Relaxed structures: Ni(111) on BaO(001) (rock salt structure)

The metal film is strained to fit the substrate, and the learned potential PET-MAD placed it. DFT then relaxed the substrate's upper half and the film's two nearest planes, with the rest of the film rigid.

The substrate's slab alone (15 Ba and 15 O atoms), relaxed in r2SCAN+rVV10:
30
Lattice="3.9016 7.8033 0 -7.8033 3.9016 0 0 0 25.4387" pbc="T T F"
Ba -1.952 1.947 5.5
Ba -5.854 5.848 5.5
Ba -1.952 5.848 5.5
Ba 1.949 5.848 5.5
Ba -1.952 9.75 5.5
O -3.928 3.886 5.596
O -0.027 3.886 5.596
O -3.928 7.787 5.596
O -0.027 7.787 5.596
O 3.875 7.787 5.596
Ba 0 0 8.231
O -1.951 1.951 8.231
Ba -3.902 3.902 8.231
Ba 0 3.902 8.231
O -5.853 5.852 8.231
O -1.951 5.852 8.231
O 1.951 5.852 8.231
Ba -3.902 7.803 8.231
Ba 0 7.803 8.231
O -1.951 9.754 8.231
O -0.002 0 10.861
O -3.909 3.891 10.861
O -0.019 3.874 10.863
O -3.873 7.833 10.864
O -0.01 7.763 10.868
Ba -1.949 1.97 10.96
Ba -5.861 5.833 10.954
Ba -1.948 5.862 10.962
Ba 1.949 5.856 10.958
Ba -1.963 9.741 10.968

The substrate's slab alone (15 Ba and 15 O atoms), relaxed in r2SCAN+rVV10:
30
Lattice="3.9016 7.8033 0 -7.8033 3.9016 0 0 0 25.4387" pbc="T T F"
Ba -1.952 1.947 5.5
Ba -5.854 5.848 5.5
Ba -1.952 5.848 5.5
Ba 1.949 5.848 5.5
Ba -1.952 9.75 5.5
O -3.928 3.886 5.596
O -0.027 3.886 5.596
O -3.928 7.787 5.596
O -0.027 7.787 5.596
O 3.875 7.787 5.596
Ba 0 0 8.231
O -1.951 1.951 8.231
Ba -3.902 3.902 8.231
Ba 0 3.902 8.231
O -5.853 5.852 8.231
O -1.951 5.852 8.231
O 1.951 5.852 8.231
Ba -3.902 7.803 8.231
Ba 0 7.803 8.231
O -1.951 9.754 8.231
O -7.78 3.908 10.861
O -3.879 3.908 10.861
O 0.023 3.908 10.861
O -3.879 7.81 10.861
O 0.023 7.81 10.861
Ba -1.954 1.951 10.954
Ba -5.855 5.853 10.954
Ba -1.954 5.853 10.954
Ba 1.948 5.853 10.954
Ba -1.954 9.755 10.954

The strained film alone (60 Ni atoms), relaxed in r2SCAN+rVV10:
60
Lattice="3.9016 7.8033 0 -7.8033 3.9016 0 0 0 25.4387" pbc="T T F"
Ni -3.087 1.778 13.231
Ni -0.746 2.559 13.231
Ni -4.907 3.339 13.231
Ni 1.595 3.339 13.231
Ni -2.566 4.119 13.231
Ni -6.728 4.9 13.231
Ni -0.225 4.9 13.231
Ni -4.387 5.68 13.231
Ni 2.116 5.68 13.231
Ni -2.046 6.46 13.231
Ni 0.295 7.241 13.231
Ni -3.867 8.021 13.231
Ni 2.636 8.021 13.231
Ni -1.526 8.801 13.231
Ni -3.347 10.362 13.231
Ni -0.304 1.233 15.229
Ni -2.125 2.794 15.229
Ni -6.286 3.574 15.229
Ni 0.216 3.574 15.229
Ni -3.945 4.355 15.229
Ni -1.604 5.135 15.229
Ni -5.766 5.915 15.229
Ni 0.737 5.915 15.229
Ni -3.425 6.696 15.229
Ni 3.078 6.696 15.229
Ni -1.084 7.476 15.229
Ni -5.246 8.256 15.229
Ni 1.257 8.256 15.229
Ni -2.905 9.037 15.229
Ni -0.564 9.817 15.229
Ni -1.682 1.464 17.238
Ni 0.659 2.244 17.238
Ni -3.503 3.025 17.238
Ni -1.162 3.805 17.238
Ni -5.324 4.585 17.238
Ni 1.179 4.585 17.238
Ni -2.983 5.366 17.238
Ni -0.642 6.146 17.238
Ni -4.803 6.926 17.238
Ni 1.699 6.926 17.238
Ni -2.462 7.707 17.238
Ni -0.121 8.487 17.238
Ni -4.283 9.267 17.238
Ni -1.942 10.048 17.238
Ni -3.763 11.608 17.238
Ni -3.069 1.724 19.239
Ni -0.728 2.505 19.239
Ni -4.89 3.285 19.239
Ni 1.613 3.285 19.239
Ni -2.549 4.065 19.239
Ni -6.711 4.846 19.239
Ni -0.208 4.846 19.239
Ni -4.37 5.626 19.239
Ni 2.133 5.626 19.239
Ni -2.029 6.406 19.239
Ni 0.312 7.187 19.239
Ni -3.85 7.967 19.239
Ni 2.653 7.967 19.239
Ni -1.509 8.747 19.239
Ni -3.329 10.308 19.239
